Relaxed structures: P42/mnm SnO2(101) on R-3 La4Ti3O12(0001)

2 cells of SnO2(101) on 2 of La4Ti3O12(0001), with [10-1] along [1-210]; the film is strained by +1.1% and −3.2% in the plane and +0.8% along its normal. The learned potential PET-MAD placed the film on the substrate, for up to three pairs of terminations. DFT then relaxed up to 6 Å on each side of the interface, with the rest of the substrate held and the rest of the film rigid, and the same atoms of each slab alone.

The interface (24 La, 128 O, 28 Sn and 18 Ti atoms), relaxed in r2SCAN+rVV10:
198
Lattice="5.5496 0 0 0 9.6121 0 0 0 57.6" pbc="T T F"
O 3.93 0.423 6.938
O 1.173 1.196 6.939
La 0 3.211 6.908
O 3.224 3.193 6.939
O 1.155 5.229 6.938
O 3.948 6.003 6.939
O 0.45 7.999 6.939
La 2.775 8.017 6.908
Ti 2.774 1.603 7.718
Ti 5.548 6.41 7.718
La 5.548 0.001 8.846
La 2.773 4.807 8.846
O 5.191 4.768 9.049
O 2.417 9.574 9.049
O 4.364 2.112 9.058
O 1.534 2.727 9.052
O 1.59 6.918 9.058
O 4.309 7.533 9.052
Ti 0 3.204 10.19
Ti 2.775 8.01 10.19
O 0.339 1.615 11.243
O 4.009 3.713 11.247
O 1.22 4.294 11.236
O 3.114 6.421 11.243
O 1.234 8.519 11.247
O 3.995 9.1 11.236
La 2.775 1.602 11.343
La 0 6.408 11.343
Ti 0 0 12.526
Ti 2.775 4.806 12.526
O 1.602 0.502 13.342
O 4.314 1.136 13.342
O 2.409 3.168 13.342
O 4.377 5.308 13.342
O 1.539 5.942 13.342
O 5.183 7.974 13.342
La 0 3.204 13.644
La 2.775 8.01 13.644
La 2.775 1.602 15.342
La 0 6.408 15.342
O 0.366 1.638 15.644
O 4.01 3.67 15.644
O 1.173 4.304 15.644
O 3.141 6.444 15.644
O 1.236 8.476 15.644
O 3.948 9.11 15.644
Ti 0 0 16.46
Ti 2.775 4.806 16.46
La 0 3.204 17.643
La 2.775 8.01 17.643
O 1.549 0.525 17.761
O 4.321 1.079 17.761
O 2.454 3.202 17.761
O 4.324 5.331 17.761
O 1.546 5.885 17.761
O 5.229 8.008 17.761
Ti 2.775 1.602 18.84
Ti 0 6.408 18.84
O 3.095 0.002 19.92
O 1.229 2.125 19.92
O 4.001 2.679 19.92
O 0.32 4.808 19.92
O 4.004 6.931 19.92
O 1.226 7.486 19.92
La 0 0 20.037
La 2.775 4.806 20.037
Ti 0 3.204 21.22
Ti 2.775 8.01 21.22
O 5.183 1.566 22.036
O 1.602 3.706 22.036
O 4.314 4.34 22.036
O 2.409 6.372 22.036
O 4.377 8.512 22.036
O 1.539 9.146 22.036
La 2.775 1.602 22.338
La 0 6.408 22.338
La 0 0 24.036
La 2.775 4.806 24.036
O 3.141 0.036 24.338
O 1.236 2.068 24.338
O 3.948 2.702 24.338
O 0.366 4.842 24.338
O 4.01 6.874 24.338
O 1.173 7.508 24.338
Ti 0 3.204 25.154
Ti 2.775 8.01 25.154
O 5.284 1.504 26.332
La 2.775 1.568 26.337
O 2.537 6.275 26.346
La 5.541 6.437 26.328
O 4.282 8.5 26.445
O 1.586 3.647 26.499
O 4.361 4.164 26.614
O 1.538 8.932 26.562
Ti 5.475 0.061 27.578
Ti 2.738 4.832 27.56
O 3.914 0.74 28.405
O 1.131 5.491 28.365
La 2.725 8.143 28.641
O 1.121 1.024 28.672
La 0.005 3.144 28.677
O 3.873 5.944 28.75
O 5.501 8.089 28.794
O 2.915 3.326 28.967
Ti 0.051 6.27 29.911
Ti 2.998 1.671 30.247
O 0.007 4.577 30.458
O 1.631 7.009 30.538
O 2.63 9.534 30.567
O 4.717 1.804 30.722
La 2.851 5 30.927
La 0.103 9.267 30.953
O 4.703 6.851 31.545
O 2.268 2.668 31.659
O 4.042 4.424 32.916
O 1.388 5.121 32.911
O 4.125 9.338 32.922
O 1.249 0.262 32.951
Sn 5.223 5.961 33.476
Sn 2.408 3.499 33.62
Sn 2.52 8.527 33.777
Sn 5.23 1.085 33.886
O 3.566 6.915 34.403
O 0.791 7.519 34.368
O 3.503 1.997 34.483
O 0.731 2.665 34.468
O 2.352 4.386 35.54
O 5.13 5.144 35.484
O 2.267 9.299 35.619
O 5.034 0.232 35.675
Sn 0.642 3.633 36.327
Sn 3.436 5.932 36.281
Sn 0.625 8.294 36.337
Sn 3.381 1.214 36.398
O 4.536 2.703 37.131
O 1.77 6.828 37.114
O 1.727 2.096 37.166
O 4.525 7.434 37.154
O 3.295 0.257 38.196
O 0.516 4.466 38.197
O 3.295 5.063 38.196
O 0.516 9.273 38.197
Sn 1.652 1.161 39.012
Sn 4.428 3.565 39.01
Sn 1.652 5.967 39.012
Sn 4.428 8.371 39.01
O 0.009 2.066 39.827
O 2.787 2.663 39.823
O 0.009 6.872 39.827
O 2.787 7.469 39.823
O 1.56 0.257 40.875
O 4.331 4.466 40.876
O 1.56 5.063 40.875
O 4.331 9.273 40.876
Sn 5.466 1.161 41.691
Sn 2.693 3.565 41.689
Sn 5.466 5.967 41.691
Sn 2.693 8.371 41.689
O 3.823 2.066 42.506
O 1.052 2.663 42.502
O 3.823 6.872 42.506
O 1.052 7.469 42.502
O 5.375 0.257 43.554
O 2.596 4.466 43.555
O 5.375 5.063 43.554
O 2.596 9.273 43.555
Sn 3.731 1.161 44.37
Sn 0.958 3.565 44.368
Sn 3.731 5.967 44.37
Sn 0.958 8.371 44.368
O 2.088 2.066 45.185
O 4.867 2.663 45.181
O 2.088 6.872 45.185
O 4.867 7.469 45.181
O 3.63 0.264 46.231
O 0.852 4.466 46.231
O 3.63 5.07 46.231
O 0.852 9.272 46.231
Sn 1.977 1.132 47.049
Sn 4.753 3.594 47.048
Sn 1.977 5.938 47.049
Sn 4.753 8.4 47.048
O 0.308 2.055 47.773
O 3.081 2.674 47.77
O 0.308 6.861 47.773
O 3.081 7.48 47.77
O 1.828 0.271 48.975
O 4.602 4.455 48.973
O 1.828 5.077 48.975
O 4.602 9.261 48.973
Sn 0.136 1.329 49.669
Sn 2.909 3.395 49.667
Sn 0.136 6.135 49.669
Sn 2.909 8.201 49.667
O 4.061 2.004 50.54
O 1.285 2.722 50.539
O 4.061 6.81 50.54
O 1.285 7.528 50.539

The strained slab of P42/mnm SnO2(101) alone (56 O and 28 Sn atoms), relaxed in r2SCAN+rVV10:
84
Lattice="5.5496 0 0 0 9.6121 0 0 0 30.72" pbc="T T F"
O 1.335 0.193 6.521
O 4.111 4.289 6.521
O 1.335 4.999 6.521
O 4.111 9.095 6.521
Sn 5.263 0.872 7.385
Sn 2.489 3.61 7.386
Sn 5.263 5.678 7.386
Sn 2.489 8.416 7.386
O 3.577 1.933 8.081
O 0.802 2.55 8.08
O 3.577 6.739 8.081
O 0.802 7.356 8.08
O 5.099 0.144 9.274
O 2.324 4.338 9.275
O 5.099 4.95 9.275
O 2.324 9.145 9.275
Sn 3.429 1.069 10.005
Sn 0.654 3.413 10.005
Sn 3.429 5.875 10.005
Sn 0.654 8.22 10.005
O 1.777 1.942 10.819
O 4.552 2.541 10.818
O 1.777 6.748 10.819
O 4.552 7.347 10.818
O 3.316 0.137 11.867
O 0.537 4.346 11.867
O 3.316 4.943 11.867
O 0.537 9.152 11.867
Sn 1.673 1.041 12.682
Sn 4.449 3.445 12.681
Sn 1.673 5.848 12.682
Sn 4.449 8.251 12.681
O 0.03 1.946 13.497
O 2.808 2.543 13.493
O 0.03 6.752 13.497
O 2.808 7.349 13.493
O 1.581 0.137 14.546
O 4.352 4.346 14.546
O 1.581 4.943 14.546
O 4.352 9.152 14.546
Sn 5.487 1.041 15.361
Sn 2.714 3.445 15.36
Sn 5.487 5.848 15.361
Sn 2.714 8.251 15.36
O 3.844 1.946 16.176
O 1.073 2.543 16.172
O 3.844 6.752 16.176
O 1.073 7.349 16.172
O 5.396 0.137 17.224
O 2.617 4.346 17.225
O 5.396 4.943 17.224
O 2.617 9.152 17.225
Sn 3.752 1.041 18.04
Sn 0.979 3.445 18.039
Sn 3.752 5.848 18.04
Sn 0.979 8.251 18.039
O 2.109 1.946 18.855
O 4.888 2.543 18.851
O 2.109 6.752 18.855
O 4.888 7.349 18.851
O 3.651 0.143 19.901
O 0.873 4.346 19.901
O 3.651 4.95 19.901
O 0.873 9.152 19.901
Sn 1.998 1.012 20.719
Sn 4.774 3.474 20.718
Sn 1.998 5.818 20.719
Sn 4.774 8.28 20.718
O 0.329 1.935 21.443
O 3.102 2.554 21.441
O 0.329 6.741 21.443
O 3.102 7.36 21.441
O 1.849 0.151 22.645
O 4.623 4.335 22.643
O 1.849 4.957 22.645
O 4.623 9.141 22.643
Sn 0.157 1.209 23.339
Sn 2.93 3.275 23.337
Sn 0.157 6.015 23.339
Sn 2.93 8.081 23.337
O 4.082 1.884 24.21
O 1.306 2.602 24.209
O 4.082 6.69 24.21
O 1.306 7.408 24.209
